Relaxed surfaces of Ba2AlNbO6 (Pmc21)

Miller indices refer to the conventional cell with roughly a = 5.8 Å, b = 5.3 Å, c = 10.9 Å. A slab's termination, or an adsorbate's site, needn't be the most stable one. Unless it was free, the lattice is the bulk crystal's, which may come from another functional.

A (110) slab (6 Al, 12 Ba, 6 Nb and 36 O atoms), relaxed in r2SCAN with the first 30 atoms held:
60
Lattice="7.6249 0 0 0 10.7831 0 0 0 30.0602" pbc="T T F"
O 2.491 2.738 12.497
O 0.583 9.207 12.544
O 4.348 5.469 12.591
Ba 0.207 1.156 12.918
Nb 3.919 1.631 13.018
Nb 3.706 7.022 13.23
Ba 7.418 6.547 13.33
O 3.277 0.077 13.657
O 7.042 3.816 13.704
O 5.134 8.13 13.751
O 4.433 2.738 14.448
O 2.394 6.899 14.535
O 6.218 10.749 14.524
Ba 2.119 4.137 14.809
Al 5.811 3.854 14.929
Al 5.608 9.246 15.131
Ba 1.675 9.529 15.251
O 1.4 1.507 15.525
O 5.201 5.358 15.536
O 6.986 8.13 15.612
O 6.285 2.738 16.309
O 0.517 5.469 16.404
O 4.377 9.207 16.356
Ba 4.001 1.156 16.731
Nb 0.088 1.631 16.83
Nb 7.5 7.022 17.042
Ba 3.588 6.547 17.142
O 7.071 0.077 17.469
O 3.212 3.816 17.516
O 1.303 8.13 17.564
O 1.195 1.417 7.915
O 6.012 2.373 8.727
Ba 3.542 1.598 8.942
Nb 7.61 1.613 9.232
O 7.291 0.027 10.135
O 3.39 3.759 10.113
O 0.639 2.892 10.52
Ba 5.757 4.1 10.86
O 2.893 10.768 10.934
Al 2.026 3.925 11.169
Ba 5.5 9.706 11.52
Al 2.047 9.479 11.663
O 5.318 1.555 11.818
O 3.169 8.13 11.783
O 1.447 5.341 11.971
O 2.348 10.733 18.09
O 6.101 6.947 18.242
O 0.625 2.738 18.277
Al 1.748 4.087 18.397
Ba 5.919 4.315 18.54
Al 1.769 9.317 18.891
O 0.901 5.376 19.127
Ba 5.662 9.492 19.2
O 3.156 8.283 19.54
O 4.129 5.418 19.925
O 0.404 9.151 19.947
Nb 3.809 7.004 20.828
Ba 0.252 6.99 21.118
O 5.407 7.765 21.333
O 2.599 6.808 22.145

A (101) slab (6 Al, 12 Ba, 6 Nb and 36 O atoms), relaxed in r2SCAN with the first 28 atoms held:
60
Lattice="5.4045 0 0 0 12.0502 0 0 0 30.9906" pbc="T T F"
O 0.822 8.636 12.713
Al 2.559 8.601 12.731
Ba 0.313 2.323 12.857
O 3.42 7.256 13.401
O 3.196 10.186 13.407
O 3.457 1.131 13.451
O 2.208 4.189 13.464
Ba 0.292 6.191 13.932
Nb 2.552 11.791 14.145
O 0.701 11.902 14.089
Al 2.846 3.776 15.137
O 4.582 3.811 15.12
Ba 5.091 9.548 15.263
O 1.985 2.431 15.808
O 2.208 5.361 15.813
O 1.947 8.357 15.858
O 3.196 11.415 15.871
Ba 5.113 1.367 16.339
O 4.703 7.077 16.496
Nb 2.852 6.967 16.551
O 0.822 11.037 17.526
Al 2.559 11.002 17.544
Ba 0.313 4.724 17.67
O 3.196 0.537 18.22
O 3.42 9.657 18.215
O 3.457 3.532 18.264
O 2.208 6.59 18.277
Ba 0.292 8.592 18.746
O 3.017 7.301 8.629
O 3.255 10.531 8.625
O 0.742 5.346 8.666
Ba 5.384 3.079 8.977
Al 2.303 5.776 9.13
Nb 2.51 9.069 9.265
O 0.695 9.174 9.411
O 3.391 4.489 9.57
Ba 5.043 7.001 10.462
O 4.555 1.357 10.783
O 2.073 6.044 11.041
O 3.176 8.904 11.042
O 2.155 2.752 11.141
Ba 5.188 10.785 11.231
Al 3.006 1.23 11.468
Nb 2.9 4.48 11.642
O 1.976 11.986 11.774
O 4.696 4.601 11.96
Nb 2.617 2.123 19.025
O 0.752 2.342 19.189
Ba 5.125 11.835 19.935
Al 2.739 6.367 19.999
O 4.47 6.282 20.17
O 2.103 7.967 20.556
O 3.416 1.95 20.667
O 2.214 11.065 20.923
Ba 4.999 3.921 21.001
O 1.834 5.262 21.003
O 4.776 9.437 21.283
Nb 2.908 9.47 21.429
Ba 0.445 7.288 22.341
O 2.391 8.915 23.087
